Relaxed structures: F-43m GaAs(110) on I41/amd HfSiO4(101)

4 cells of GaAs(110) on 3 of HfSiO4(101), with [001] along [1-1-1]; the film is strained by +0.5% and −3.9% in the plane and +1.2% along its normal. The learned potential PET-MAD placed the film on the substrate, for up to three pairs of terminations. DFT then relaxed up to 6 Å on each side of the interface, with the rest of the substrate held and the rest of the film rigid, and the same atoms of each slab alone.

The strained slab of F-43m GaAs(110) alone (48 As and 48 Ga atoms), relaxed in r2SCAN+rVV10:
96
Lattice="5.5123 0 0 -0.6751 15.8135 0 0 0 35.84" pbc="T T F"
As 3.465 2.581 6.536
As 3.295 6.532 6.535
As 3.128 10.485 6.536
As 2.96 14.44 6.537
Ga 4.736 0.644 7.222
Ga 4.567 4.596 7.221
Ga 4.398 8.547 7.221
Ga 4.229 12.501 7.222
Ga 2.327 2.635 8.728
Ga 2.158 6.588 8.728
Ga 1.989 10.541 8.728
Ga 1.82 14.495 8.729
As 0.999 0.622 8.846
As 0.83 4.575 8.845
As 0.66 8.527 8.845
As 0.492 12.48 8.846
As 3.643 2.605 10.818
As 3.474 6.558 10.818
As 3.305 10.511 10.818
As 3.137 14.464 10.818
Ga 5.133 0.665 10.867
Ga 4.964 4.619 10.867
Ga 4.795 8.572 10.867
Ga 4.626 12.525 10.867
As 0.996 0.628 12.865
Ga 2.306 2.637 12.865
As 0.827 4.581 12.865
Ga 2.137 6.59 12.865
As 0.658 8.534 12.865
Ga 1.968 10.543 12.865
As 0.489 12.488 12.865
Ga 1.799 14.497 12.865
Ga 5.146 0.66 14.887
As 3.667 2.604 14.887
Ga 4.977 4.613 14.887
As 3.499 6.558 14.887
Ga 4.809 8.567 14.887
As 3.33 10.511 14.887
Ga 4.64 12.52 14.887
As 3.161 14.464 14.887
As 0.996 0.628 16.91
Ga 2.306 2.637 16.91
As 0.827 4.581 16.91
Ga 2.137 6.59 16.91
As 0.658 8.534 16.91
Ga 1.968 10.543 16.91
As 0.489 12.488 16.91
Ga 1.799 14.497 16.91
Ga 5.146 0.66 18.932
As 3.667 2.604 18.932
Ga 4.977 4.613 18.932
As 3.499 6.558 18.932
Ga 4.809 8.567 18.932
As 3.33 10.511 18.932
Ga 4.64 12.52 18.932
As 3.161 14.464 18.932
As 0.996 0.628 20.955
Ga 2.306 2.637 20.955
As 0.827 4.581 20.955
Ga 2.137 6.59 20.955
As 0.658 8.534 20.955
Ga 1.968 10.543 20.955
As 0.489 12.488 20.955
Ga 1.799 14.497 20.955
Ga 5.146 0.66 22.977
As 3.667 2.604 22.977
Ga 4.977 4.613 22.977
As 3.499 6.558 22.977
Ga 4.809 8.567 22.977
As 3.33 10.511 22.977
Ga 4.64 12.52 22.977
As 3.161 14.464 22.977
As 0.971 0.628 25.017
Ga 2.291 2.639 24.978
As 0.802 4.581 25.017
Ga 2.122 6.593 24.978
As 0.634 8.534 25.017
Ga 1.954 10.546 24.978
As 0.465 12.488 25.017
Ga 1.785 14.499 24.978
As 3.67 2.592 26.995
As 3.501 6.546 26.995
As 3.332 10.499 26.995
As 3.163 14.453 26.995
Ga 5.163 0.648 27.111
Ga 4.994 4.602 27.111
Ga 4.825 8.555 27.111
Ga 4.657 12.509 27.111
Ga 1.892 2.615 28.622
Ga 1.723 6.568 28.622
Ga 1.554 10.521 28.622
Ga 1.386 14.475 28.622
As 0.79 0.597 29.304
As 0.622 4.55 29.304
As 0.453 8.504 29.304
As 0.284 12.457 29.304
